Relaxed structures from a DFT study of these cases:
- bis(cyclopentadienyl)ruthenium adsorbed on a full inhibitor layer of 3-hexyne (bound by hexyne → C6H9* + ½ H2; 2.7 per nm²) on bare Cu(111)
- the reaction RuCp2 → C10H9Ru* + H* (by C-H scission; RuCp2 = bis(cyclopentadienyl)ruthenium) at a full inhibitor layer of 3-hexyne (bound by hexyne → C6H9* + ½ H2; 2.7 per nm²) on bare Cu(111)
- bis(cyclopentadienyl)ruthenium adsorbed on a full inhibitor layer of 3-hexyne (bound by hexyne → C6H9* + ½ H2; 2.7 per nm²), less one molecule per cell, on bare Cu(111)
- the reaction RuCp2 → C10H9Ru* + H* (by C-H scission; RuCp2 = bis(cyclopentadienyl)ruthenium) at a full inhibitor layer of 3-hexyne (bound by hexyne → C6H9* + ½ H2; 2.7 per nm²), less one molecule per cell, on bare Cu(111)

They can include metastable forms and reference structures, such as a clean host or a free molecule. Learned potentials proposed many of the starting structures, and made any amorphous part.

A slab (C24Cu108H36), relaxed in r2SCAN+rVV10 with the first 54 atoms held:
168
Lattice="13.0813 0 0 -6.5407 11.3288 0 0 0 25" pbc="T T F"
Cu 2.907 0 6
Cu 7.267 0 6
Cu 11.628 0 6
Cu 0.727 1.259 6
Cu 5.087 1.259 6
Cu 9.448 1.259 6
Cu -1.454 2.518 6
Cu 2.907 2.518 6
Cu 7.267 2.518 6
Cu 0.727 3.776 6
Cu 5.087 3.776 6
Cu 9.448 3.776 6
Cu -1.454 5.035 6
Cu 2.907 5.035 6
Cu 7.267 5.035 6
Cu -3.634 6.294 6
Cu 0.727 6.294 6
Cu 5.087 6.294 6
Cu -1.454 7.553 6
Cu 2.907 7.553 6
Cu 7.267 7.553 6
Cu -3.634 8.811 6
Cu 0.727 8.811 6
Cu 5.087 8.811 6
Cu -5.814 10.07 6
Cu -1.453 10.07 6
Cu 2.907 10.07 6
Cu 1.454 0 8.056
Cu 5.814 0 8.056
Cu 10.174 0 8.056
Cu -0.727 1.259 8.056
Cu 3.634 1.259 8.056
Cu 7.994 1.259 8.056
Cu 1.454 2.518 8.056
Cu 5.814 2.518 8.056
Cu 10.174 2.518 8.056
Cu -0.727 3.776 8.056
Cu 3.634 3.776 8.056
Cu 7.994 3.776 8.056
Cu -2.907 5.035 8.056
Cu 1.454 5.035 8.056
Cu 5.814 5.035 8.056
Cu -0.727 6.294 8.056
Cu 3.634 6.294 8.056
Cu 7.994 6.294 8.056
Cu -2.907 7.553 8.056
Cu 1.454 7.553 8.056
Cu 5.814 7.553 8.056
Cu -5.087 8.811 8.056
Cu -0.727 8.811 8.056
Cu 3.634 8.811 8.056
Cu -2.907 10.07 8.056
Cu 1.454 10.07 8.056
Cu 5.814 10.07 8.056
Cu 2.144 1.236 10.136
Cu 6.539 1.246 10.065
Cu 10.904 1.233 10.124
Cu 0.008 2.511 10.083
Cu 4.367 2.534 10.08
Cu 8.749 2.48 10.102
Cu -2.148 3.775 10.114
Cu 2.161 3.774 10.071
Cu 6.536 3.762 10.075
Cu -0.009 5.039 10.142
Cu 4.324 5.027 10.128
Cu 8.697 5.017 10.086
Cu -2.176 6.269 10.092
Cu 2.172 6.291 10.087
Cu 6.527 6.267 10.134
Cu 0.005 7.539 10.106
Cu 4.359 7.516 10.096
Cu 8.702 7.538 10.137
Cu -2.206 8.819 10.111
Cu 2.174 8.813 10.063
Cu -4.348 10.057 10.114
Cu -0.034 10.071 10.088
Cu 4.375 10.069 10.111
Cu -2.21 11.316 10.108
Cu 2.194 11.326 10.099
Cu 6.544 11.274 10.136
Cu 6.568 8.781 10.151
Cu 5.102 1.303 12.047
Cu 7.265 -0.001 12.094
Cu 7.289 2.453 12.082
Cu -1.437 2.553 12.109
Cu 2.926 2.55 12.061
Cu 9.476 3.755 12.065
Cu 9.484 6.223 12.096
Cu -1.454 7.554 12.067
Cu 2.884 7.616 12.107
Cu 5.087 8.771 12.102
Cu 0.725 8.865 12.093
Cu 2.903 10.035 12.099
Cu 2.879 0.128 12.22
Cu 0.653 1.229 12.185
Cu 9.446 1.214 12.249
Cu 0.747 3.7 12.153
Cu 5.093 3.794 12.172
Cu 7.342 4.89 12.162
Cu 2.812 5.057 12.178
Cu 4.945 6.307 12.215
Cu 0.76 6.432 12.205
Cu -3.661 8.686 12.219
Cu -5.707 9.997 12.239
Cu -1.443 10.091 12.186
Cu -1.446 5.077 12.298
Cu 7.246 7.431 12.268
Cu 5.124 11.182 12.254
C 12.232 1.378 13.698
C 0.052 4.776 13.692
C 5.884 4.835 13.69
C 1.383 5.105 13.678
C 6.285 6.15 13.673
C -4.186 10.063 13.733
C -2.848 10.273 13.693
C 10.917 1.092 13.77
C -1.596 10.268 14.289
C 9.67 1.063 14.37
C 7.063 7.045 14.391
H -1.717 3.919 14.492
C -1.071 4.792 14.498
H -1.124 11.228 14.483
H 9.256 0.08 14.584
H 5.876 2.112 14.582
H 6.633 8.016 14.619
H 4.221 2.675 14.719
H 9.368 3.177 14.712
H 3.367 6.872 14.667
H -1.53 8.169 14.67
H 0.973 1.154 14.8
H 8.622 5.634 14.815
C -0.008 1.609 14.94
H 3.023 4.435 14.897
H 0.192 2.684 14.972
C 2.159 5.097 14.987
H -0.005 8.998 14.995
H -5.902 10.441 14.971
H 7.99 2.163 15.13
C 9.079 2.214 15.142
C 5.727 4.212 15.076
H -3.998 7.307 15.103
C -1.092 9.087 15.065
C -4.873 10.095 15.092
C 5.221 2.781 15.151
C 8.257 6.596 15.186
C 2.642 6.488 15.391
H 1.814 7.2 15.429
H -4.955 9.063 15.434
H 6.716 4.264 15.55
H -0.49 6.52 15.635
H 5.082 4.869 15.672
C -1.222 5.715 15.669
H -2.22 6.151 15.736
H 2.64 0.574 15.841
H 1.52 4.682 15.777
H -1.36 9.163 16.128
H 12.161 0.115 16.239
H 9.403 2.191 16.191
H 5.188 2.435 16.188
C -4.143 10.89 16.171
C -0.643 1.172 16.252
H 8.013 6.489 16.251
H 3.118 6.461 16.375
H -3.205 10.407 16.445
H 11.533 1.747 16.453
H -1.058 5.152 16.597
H 0.048 1.337 17.081
H -4.759 10.958 17.069

A slab (C28Cu108H37Ru), relaxed in r2SCAN+rVV10 with the first 54 atoms held:
174
Lattice="13.0813 0 0 -6.5407 11.3288 0 0 0 25" pbc="T T F"
Cu 2.907 0 6
Cu 7.267 0 6
Cu 11.628 0 6
Cu 0.727 1.259 6
Cu 5.087 1.259 6
Cu 9.448 1.259 6
Cu -1.454 2.518 6
Cu 2.907 2.518 6
Cu 7.267 2.518 6
Cu 0.727 3.776 6
Cu 5.087 3.776 6
Cu 9.448 3.776 6
Cu -1.454 5.035 6
Cu 2.907 5.035 6
Cu 7.267 5.035 6
Cu -3.634 6.294 6
Cu 0.727 6.294 6
Cu 5.087 6.294 6
Cu -1.454 7.553 6
Cu 2.907 7.553 6
Cu 7.267 7.553 6
Cu -3.634 8.811 6
Cu 0.727 8.811 6
Cu 5.087 8.811 6
Cu -5.814 10.07 6
Cu -1.453 10.07 6
Cu 2.907 10.07 6
Cu 1.454 0 8.056
Cu 5.814 0 8.056
Cu 10.174 0 8.056
Cu -0.727 1.259 8.056
Cu 3.634 1.259 8.056
Cu 7.994 1.259 8.056
Cu 1.454 2.518 8.056
Cu 5.814 2.518 8.056
Cu 10.174 2.518 8.056
Cu -0.727 3.776 8.056
Cu 3.634 3.776 8.056
Cu 7.994 3.776 8.056
Cu -2.907 5.035 8.056
Cu 1.454 5.035 8.056
Cu 5.814 5.035 8.056
Cu -0.727 6.294 8.056
Cu 3.634 6.294 8.056
Cu 7.994 6.294 8.056
Cu -2.907 7.553 8.056
Cu 1.454 7.553 8.056
Cu 5.814 7.553 8.056
Cu -5.087 8.811 8.056
Cu -0.727 8.811 8.056
Cu 3.634 8.811 8.056
Cu -2.907 10.07 8.056
Cu 1.454 10.07 8.056
Cu 5.814 10.07 8.056
Cu 2.18 1.223 10.11
Cu 6.525 1.248 10.129
Cu 10.893 1.233 10.081
Cu 0.003 2.512 10.121
Cu 4.356 2.497 10.093
Cu 8.722 2.503 10.079
Cu -2.167 3.771 10.114
Cu 2.156 3.754 10.079
Cu 6.533 3.794 10.095
Cu -0.007 5.02 10.144
Cu 4.316 5.037 10.111
Cu 8.701 5.022 10.101
Cu -2.175 6.256 10.097
Cu 2.166 6.287 10.078
Cu 6.521 6.293 10.096
Cu 0.003 7.533 10.095
Cu 4.371 7.546 10.124
Cu 8.712 7.54 10.086
Cu -2.179 8.813 10.078
Cu 2.178 8.821 10.072
Cu 6.531 8.78 10.144
Cu 4.375 10.033 10.134
Cu -4.356 10.068 10.104
Cu -0.023 10.087 10.114
Cu -2.174 11.325 10.107
Cu 2.144 11.324 10.118
Cu 6.525 11.306 10.084
Cu 0.732 1.189 12.123
Cu 9.451 1.258 12.114
Cu 11.612 2.445 12.113
Cu 2.89 2.493 12.098
Cu 7.28 2.577 12.086
Cu 5.056 3.778 12.085
Cu 9.435 3.762 12.106
Cu -3.6 6.262 12.105
Cu -1.466 7.544 12.068
Cu 2.879 7.581 12.068
Cu -3.631 8.776 12.107
Cu 0.74 8.827 12.078
Cu -5.784 10.073 12.111
Cu 2.903 10.081 12.122
Cu 5.091 11.3 12.149
Cu 5.081 1.364 12.213
Cu 0.715 3.647 12.229
Cu 2.798 5.005 12.151
Cu 7.237 5.078 12.183
Cu 4.967 6.208 12.182
Cu 0.723 6.402 12.19
Cu 7.377 7.543 12.197
Cu -1.493 9.97 12.187
Cu -3.58 11.308 12.214
Cu 7.281 0.006 12.252
Cu -1.467 4.992 12.263
Cu 5.088 8.808 12.303
C 5.758 0.148 13.71
C 0.045 5.049 13.745
C 1.389 5.088 13.657
C 6.565 6.366 13.667
C 5.561 7.296 13.73
C -2.127 11.298 13.68
C -1.186 5.056 14.379
C 0.413 11.323 14.385
C 5.03 8.334 14.465
H 3.947 8.41 14.538
H 7.538 0.883 14.608
H 3.314 5.239 14.601
H 9.775 2.808 14.67
H -1.546 4.089 14.729
H 7.884 5.01 14.703
H -1.376 7.192 14.663
H 9.989 0.152 14.833
H 0.395 2.868 14.819
H 0.125 9.238 14.827
H -3.928 11.087 14.849
H 5.55 4.092 14.943
C 2.262 5.193 14.899
C 7.035 5.661 14.936
C 3.659 0.03 15.003
H 3.347 2.166 14.958
H -2.857 6.283 14.98
H 0.437 0.244 15.098
C -1.769 6.258 15.073
H 1.953 7.32 15.104
H 1.767 9.818 15.135
H 6.879 9.177 15.165
C 0.711 10.087 15.188
H 2.144 4.279 15.491
C 5.835 9.094 15.476
C 3.753 1.412 15.64
C 9.789 2.242 15.593
C 5.949 4.848 15.627
H 7.411 6.44 15.614
H 5.432 10.095 15.632
C 9.889 0.819 15.68
C 1.911 6.423 15.728
H -2.447 10.602 15.669
H 4.794 1.673 15.848
C 0.347 2.357 15.767
C 0.379 0.944 15.918
H 5.122 5.487 15.947
H -1.526 6.219 16.144
H 0.899 6.351 16.133
H 0.467 10.258 16.244
H 5.812 8.574 16.444
H 6.349 4.336 16.505
H 3.183 1.454 16.57
H 2.609 6.545 16.56
Ru 11.581 1.696 16.716
C 9.681 2.76 16.92
C 9.829 0.456 17.061
C 0.254 2.945 17.066
H 9.587 3.802 17.188
C 0.31 0.645 17.313
H 0.215 4.002 17.287
H 3.335 10.781 17.456
C 9.705 1.656 17.828
H -6.23 10.989 17.754
C 0.233 1.884 18.024
H 9.638 1.718 18.903
H 0.172 1.996 19.096

A slab (C28Cu108H37Ru), relaxed in r2SCAN+rVV10 with the first 54 atoms held:
174
Lattice="13.0813 0 0 -6.5407 11.3288 0 0 0 25" pbc="T T F"
Cu 2.907 0 6
Cu 7.267 0 6
Cu 11.628 0 6
Cu 0.727 1.259 6
Cu 5.087 1.259 6
Cu 9.448 1.259 6
Cu -1.454 2.518 6
Cu 2.907 2.518 6
Cu 7.267 2.518 6
Cu 0.727 3.776 6
Cu 5.087 3.776 6
Cu 9.448 3.776 6
Cu -1.454 5.035 6
Cu 2.907 5.035 6
Cu 7.267 5.035 6
Cu -3.634 6.294 6
Cu 0.727 6.294 6
Cu 5.087 6.294 6
Cu -1.454 7.553 6
Cu 2.907 7.553 6
Cu 7.267 7.553 6
Cu -3.634 8.811 6
Cu 0.727 8.811 6
Cu 5.087 8.811 6
Cu -5.814 10.07 6
Cu -1.453 10.07 6
Cu 2.907 10.07 6
Cu 1.454 0 8.056
Cu 5.814 0 8.056
Cu 10.174 0 8.056
Cu -0.727 1.259 8.056
Cu 3.634 1.259 8.056
Cu 7.994 1.259 8.056
Cu 1.454 2.518 8.056
Cu 5.814 2.518 8.056
Cu 10.174 2.518 8.056
Cu -0.727 3.776 8.056
Cu 3.634 3.776 8.056
Cu 7.994 3.776 8.056
Cu -2.907 5.035 8.056
Cu 1.454 5.035 8.056
Cu 5.814 5.035 8.056
Cu -0.727 6.294 8.056
Cu 3.634 6.294 8.056
Cu 7.994 6.294 8.056
Cu -2.907 7.553 8.056
Cu 1.454 7.553 8.056
Cu 5.814 7.553 8.056
Cu -5.087 8.811 8.056
Cu -0.727 8.811 8.056
Cu 3.634 8.811 8.056
Cu -2.907 10.07 8.056
Cu 1.454 10.07 8.056
Cu 5.814 10.07 8.056
Cu 2.181 1.226 10.108
Cu 6.527 1.249 10.13
Cu 10.89 1.236 10.077
Cu 0.003 2.513 10.119
Cu 4.359 2.501 10.093
Cu 8.721 2.505 10.08
Cu -2.17 3.772 10.111
Cu 2.157 3.757 10.083
Cu 6.532 3.794 10.096
Cu -0.005 5.018 10.145
Cu 4.318 5.045 10.125
Cu 8.699 5.023 10.105
Cu -2.173 6.257 10.096
Cu 2.167 6.287 10.079
Cu 6.518 6.295 10.101
Cu 0.006 7.529 10.098
Cu 4.371 7.544 10.131
Cu 8.715 7.54 10.085
Cu -2.173 8.814 10.079
Cu 2.178 8.819 10.074
Cu 6.534 8.782 10.13
Cu 4.373 10.036 10.124
Cu -4.349 10.069 10.099
Cu -0.021 10.086 10.118
Cu -2.169 11.326 10.107
Cu 2.143 11.325 10.119
Cu 6.526 11.307 10.078
Cu 0.731 1.187 12.12
Cu 9.446 1.26 12.119
Cu 11.606 2.443 12.108
Cu 2.892 2.496 12.093
Cu 7.279 2.579 12.088
Cu 5.054 3.787 12.092
Cu 9.429 3.762 12.112
Cu -3.598 6.264 12.104
Cu -1.46 7.543 12.072
Cu 2.878 7.58 12.079
Cu -3.623 8.777 12.103
Cu 0.737 8.817 12.082
Cu -5.774 10.078 12.093
Cu 2.902 10.079 12.116
Cu 5.088 11.307 12.129
Cu 5.082 1.367 12.21
Cu 0.712 3.632 12.238
Cu -1.47 4.993 12.246
Cu 2.799 5.009 12.164
Cu 7.23 5.082 12.189
Cu 4.967 6.225 12.227
Cu 0.731 6.384 12.191
Cu 7.38 7.55 12.179
Cu -1.491 9.976 12.198
Cu -3.578 11.311 12.204
Cu 7.277 0.002 12.255
Cu 5.095 8.816 12.265
C 4.403 0.004 13.683
C 5.749 0.146 13.732
C 1.368 5.063 13.67
C 6.574 6.367 13.672
C 5.665 7.382 13.731
C 0.03 4.93 13.756
C 6.955 0 14.387
C -1.214 4.977 14.359
C 5.227 8.508 14.402
H 7.539 0.892 14.602
H -1.653 4.02 14.632
H 3.291 5.05 14.634
H 4.16 8.61 14.593
H 10.381 0.304 14.69
H 7.904 5.052 14.741
H -1.282 7.105 14.72
H 0.162 9.236 14.823
H -3.996 11.297 14.784
C 2.239 5.151 14.915
H 2.201 7.311 14.937
H 7.179 9.29 14.851
C 3.61 0.12 14.983
H 3.507 2.277 14.99
H 9.612 2.847 15.01
H 5.583 4.107 14.966
C 7.046 5.697 14.959
H -2.82 6.277 14.982
H 0.548 2.262 15.113
C -1.737 6.184 15.094
H 1.803 9.84 15.095
C 6.15 9.371 15.214
C 0.744 10.091 15.175
H 5.854 10.421 15.174
C 10.093 0.755 15.632
H 2.005 4.313 15.58
C 5.958 4.881 15.644
C 2.029 6.481 15.63
H 7.402 6.491 15.63
H -2.606 10.632 15.641
C 3.828 1.469 15.658
C 9.691 2.115 15.804
H 4.884 1.625 15.887
H 5.119 5.515 15.936
H 1.006 6.573 16.003
C 0.347 2.207 16.176
H -1.519 6.1 16.168
H 0.524 10.255 16.237
H 6.132 9.065 16.27
H 6.347 4.389 16.539
H 2.715 6.583 16.474
H 3.251 1.543 16.581
H 0.778 0.065 16.659
H -0.252 4.3 16.701
C 10.019 0.109 16.904
C 0.464 1.041 16.992
Ru 11.473 1.721 17.014
C -0.081 3.283 17.015
H 3.715 10.403 17.104
C 9.375 2.312 17.183
H 9.039 3.234 17.632
C 9.575 1.071 17.863
C 0.101 1.394 18.328
C -0.235 2.781 18.341
H 9.42 0.892 18.916
H 0.084 0.727 19.176
H -0.55 3.35 19.203

A slab (C18Cu108H27), relaxed in r2SCAN+rVV10 with the first 54 atoms held:
153
Lattice="13.0813 0 0 -6.5407 11.3288 0 0 0 25" pbc="T T F"
Cu 2.907 0 6
Cu 7.267 0 6
Cu 11.628 0 6
Cu 0.727 1.259 6
Cu 5.087 1.259 6
Cu 9.448 1.259 6
Cu -1.454 2.518 6
Cu 2.907 2.518 6
Cu 7.267 2.518 6
Cu 0.727 3.776 6
Cu 5.087 3.776 6
Cu 9.448 3.776 6
Cu -1.454 5.035 6
Cu 2.907 5.035 6
Cu 7.267 5.035 6
Cu -3.634 6.294 6
Cu 0.727 6.294 6
Cu 5.087 6.294 6
Cu -1.454 7.553 6
Cu 2.907 7.553 6
Cu 7.267 7.553 6
Cu -3.634 8.811 6
Cu 0.727 8.811 6
Cu 5.087 8.811 6
Cu -5.814 10.07 6
Cu -1.453 10.07 6
Cu 2.907 10.07 6
Cu 1.454 0 8.056
Cu 5.814 0 8.056
Cu 10.174 0 8.056
Cu -0.727 1.259 8.056
Cu 3.634 1.259 8.056
Cu 7.994 1.259 8.056
Cu 1.454 2.518 8.056
Cu 5.814 2.518 8.056
Cu 10.174 2.518 8.056
Cu -0.727 3.776 8.056
Cu 3.634 3.776 8.056
Cu 7.994 3.776 8.056
Cu -2.907 5.035 8.056
Cu 1.454 5.035 8.056
Cu 5.814 5.035 8.056
Cu -0.727 6.294 8.056
Cu 3.634 6.294 8.056
Cu 7.994 6.294 8.056
Cu -2.907 7.553 8.056
Cu 1.454 7.553 8.056
Cu 5.814 7.553 8.056
Cu -5.087 8.811 8.056
Cu -0.727 8.811 8.056
Cu 3.634 8.811 8.056
Cu -2.907 10.07 8.056
Cu 1.454 10.07 8.056
Cu 5.814 10.07 8.056
Cu 4.366 0.001 10.102
Cu 2.191 1.231 10.108
Cu 6.521 1.245 10.124
Cu 10.899 1.241 10.078
Cu 0.016 2.506 10.113
Cu 4.38 2.532 10.128
Cu 8.734 2.501 10.076
Cu -2.152 3.773 10.112
Cu 2.165 3.762 10.088
Cu 6.536 3.772 10.071
Cu 0.001 5.022 10.149
Cu 4.319 5.041 10.127
Cu 8.71 5.013 10.105
Cu -2.166 6.257 10.095
Cu 2.171 6.293 10.085
Cu 6.529 6.276 10.136
Cu 0.003 7.53 10.102
Cu 4.359 7.527 10.117
Cu 8.692 7.526 10.112
Cu -2.191 8.802 10.08
Cu 2.169 8.82 10.074
Cu 6.541 8.776 10.108
Cu -4.356 10.067 10.107
Cu -0.029 10.083 10.117
Cu 4.352 10.065 10.078
Cu 2.141 11.323 10.125
Cu 6.529 11.301 10.08
Cu 0.752 1.167 12.116
Cu 9.472 1.246 12.126
Cu 11.636 2.434 12.105
Cu 2.914 2.513 12.088
Cu 7.314 2.515 12.067
Cu 9.486 3.728 12.115
Cu -3.595 6.248 12.097
Cu -1.467 7.535 12.083
Cu 2.88 7.621 12.11
Cu -3.666 8.752 12.106
Cu 0.722 8.824 12.085
Cu 5.048 8.849 12.098
Cu -5.804 10.053 12.113
Cu 2.901 10.086 12.13
Cu 5.093 11.302 12.134
Cu 5.08 1.382 12.222
Cu 0.726 3.614 12.222
Cu 5.117 3.871 12.166
Cu 2.806 5.038 12.174
Cu 7.358 4.958 12.161
Cu 4.958 6.344 12.235
Cu 0.75 6.398 12.186
Cu 7.247 7.55 12.245
Cu -1.516 9.962 12.175
Cu -3.578 11.309 12.197
Cu 7.27 -0.001 12.253
Cu -1.451 5.009 12.273
C 5.754 0.211 13.735
C 0.05 4.789 13.711
C 1.382 5.081 13.664
C 5.99 5.066 13.681
C -2.116 11.253 13.672
C 6.308 6.378 13.761
C 6.957 0.062 14.396
C -1.116 4.917 14.44
C 6.965 7.43 14.369
H 6.408 8.35 14.532
H 7.566 0.947 14.569
H -1.719 4.028 14.61
H 4.899 3.546 14.735
H 2.932 7.173 14.737
H -3.938 10.827 14.745
H 0.197 9.298 14.836
H 6.618 3.506 14.947
C 5.764 4.195 14.907
H 3.139 4.709 14.862
H 8.686 6.286 14.913
H -0.986 7.023 14.869
H 3.039 1.959 14.977
C 2.151 5.16 14.976
H -4.146 8.034 15.016
C -2.934 11.205 14.959
C 8.213 7.232 15.184
H 1.809 9.942 15.174
C 0.742 10.169 15.21
C -1.362 6.104 15.327
C 2.309 6.607 15.439
H -2.422 6.237 15.533
H 1.343 7.11 15.498
C 3.506 1.23 15.649
H -2.451 10.477 15.626
H 1.616 4.577 15.736
H 4.496 1.602 15.923
C 5.624 4.94 16.227
H 4.86 5.716 16.161
H -0.849 5.97 16.288
H 7.977 7.211 16.256
H 0.464 10.323 16.261
H 2.778 6.647 16.426
H 6.56 5.42 16.51
H 2.898 1.162 16.553
H 5.342 4.25 17.025

A slab (C28Cu108H37Ru), relaxed in r2SCAN+rVV10 with the first 54 atoms held:
174
Lattice="13.0813 0 0 -6.5407 11.3288 0 0 0 25" pbc="T T F"
Cu 2.907 0 6
Cu 7.267 0 6
Cu 11.628 0 6
Cu 0.727 1.259 6
Cu 5.087 1.259 6
Cu 9.448 1.259 6
Cu -1.454 2.518 6
Cu 2.907 2.518 6
Cu 7.267 2.518 6
Cu 0.727 3.776 6
Cu 5.087 3.776 6
Cu 9.448 3.776 6
Cu -1.454 5.035 6
Cu 2.907 5.035 6
Cu 7.267 5.035 6
Cu -3.634 6.294 6
Cu 0.727 6.294 6
Cu 5.087 6.294 6
Cu -1.454 7.553 6
Cu 2.907 7.553 6
Cu 7.267 7.553 6
Cu -3.634 8.811 6
Cu 0.727 8.811 6
Cu 5.087 8.811 6
Cu -5.814 10.07 6
Cu -1.453 10.07 6
Cu 2.907 10.07 6
Cu 1.454 0 8.056
Cu 5.814 0 8.056
Cu 10.174 0 8.056
Cu -0.727 1.259 8.056
Cu 3.634 1.259 8.056
Cu 7.994 1.259 8.056
Cu 1.454 2.518 8.056
Cu 5.814 2.518 8.056
Cu 10.174 2.518 8.056
Cu -0.727 3.776 8.056
Cu 3.634 3.776 8.056
Cu 7.994 3.776 8.056
Cu -2.907 5.035 8.056
Cu 1.454 5.035 8.056
Cu 5.814 5.035 8.056
Cu -0.727 6.294 8.056
Cu 3.634 6.294 8.056
Cu 7.994 6.294 8.056
Cu -2.907 7.553 8.056
Cu 1.454 7.553 8.056
Cu 5.814 7.553 8.056
Cu -5.087 8.811 8.056
Cu -0.727 8.811 8.056
Cu 3.634 8.811 8.056
Cu -2.907 10.07 8.056
Cu 1.454 10.07 8.056
Cu 5.814 10.07 8.056
Cu 6.537 11.314 10.044
Cu 8.7 0.019 10.143
Cu 2.166 1.225 10.118
Cu 6.521 1.249 10.117
Cu 10.903 1.24 10.129
Cu 4.353 2.501 10.088
Cu 8.728 2.499 10.086
Cu 2.138 3.748 10.076
Cu 6.529 3.797 10.082
Cu -0.007 5.015 10.133
Cu 4.314 5.036 10.107
Cu 8.705 5.013 10.102
Cu -2.175 6.251 10.088
Cu 2.166 6.283 10.068
Cu 6.519 6.297 10.092
Cu 0.002 7.533 10.083
Cu 4.372 7.545 10.117
Cu 8.713 7.538 10.083
Cu -2.179 8.813 10.07
Cu 2.176 8.817 10.059
Cu 6.541 8.79 10.148
Cu 4.38 10.041 10.12
Cu -4.357 10.073 10.106
Cu -0.019 10.087 10.102
Cu -2.172 11.325 10.098
Cu -0.04 2.498 10.224
Cu -2.158 3.747 10.157
Cu 2.884 2.501 12.089
Cu 7.259 2.582 12.058
Cu 5.049 3.782 12.076
Cu 9.409 3.796 12.106
Cu 2.799 4.998 12.133
Cu -3.594 6.269 12.102
Cu 0.74 6.408 12.145
Cu -1.46 7.555 12.051
Cu 2.884 7.577 12.063
Cu -3.623 8.777 12.097
Cu 0.745 8.83 12.067
Cu -5.747 10.067 12.143
Cu 2.91 10.059 12.087
Cu 5.155 11.238 12.105
Cu 7.268 0 12.222
Cu 0.755 1.185 12.183
Cu 9.444 1.266 12.193
Cu 5.079 1.374 12.201
Cu -1.458 5.021 12.238
Cu 7.229 5.082 12.174
Cu 4.963 6.201 12.186
Cu 7.383 7.543 12.192
Cu -1.483 9.973 12.178
Cu -3.545 11.311 12.193
Cu 0.698 3.653 12.27
Cu 5.09 8.755 12.275
Cu 11.553 2.416 12.437
H -6.491 11.27 13.116
C 1.427 5.136 13.65
C 5.77 0.175 13.7
C 0.084 5.105 13.728
C 6.577 6.326 13.666
C 5.609 7.299 13.71
C -2.114 11.317 13.666
C 10.351 1.819 14.027
C -1.164 5.228 14.314
C 6.972 0.009 14.355
H 4.216 10.953 14.361
H 7.588 0.884 14.544
C 5.179 8.379 14.458
H 3.36 5.315 14.57
H -1.21 7.378 14.554
H 4.11 8.514 14.605
H 6.22 3.709 14.669
H -1.585 4.295 14.685
C 10.356 0.552 14.751
H 9.533 3.783 14.765
H 8.089 5.378 14.847
H 0.089 9.273 14.838
H -3.961 11.266 14.768
H 1.018 2.675 14.874
C 2.311 5.309 14.879
H -2.739 6.575 14.916
H 2.061 7.45 14.916
C 3.646 0.064 14.972
C 9.721 2.736 14.962
C 7.049 5.692 14.971
C -1.654 6.48 14.993
H 7.129 9.083 15.019
H 3.615 2.221 15.063
H 1.752 9.807 15.108
C 0.705 10.109 15.177
C 6.217 4.498 15.429
C 6.099 9.118 15.384
H 2.183 4.449 15.544
H 5.804 10.162 15.489
H 5.18 4.787 15.608
C 1.995 6.608 15.611
H -2.585 10.542 15.594
C 3.891 1.378 15.705
H 7.036 6.465 15.749
C 0.54 2.436 15.813
H 0.777 0.22 15.898
C 9.729 0.695 16.025
H 4.946 1.489 15.962
Ru 11.499 1.917 15.962
H 0.983 6.6 16.02
H -1.395 6.46 16.061
C 9.336 2.06 16.158
H 0.48 10.298 16.234
C 0.406 1.124 16.351
H 6.621 4.083 16.356
H 2.7 6.775 16.429
H 6.078 8.671 16.387
H 3.297 1.436 16.619
H -0.154 4.418 16.596
C -0.092 3.348 16.713
H 3.045 11.244 16.758
H 8.838 2.501 17.009
C -0.314 1.22 17.58
C -0.623 2.597 17.803
H 12.492 0.395 18.22
H -1.162 2.997 18.647
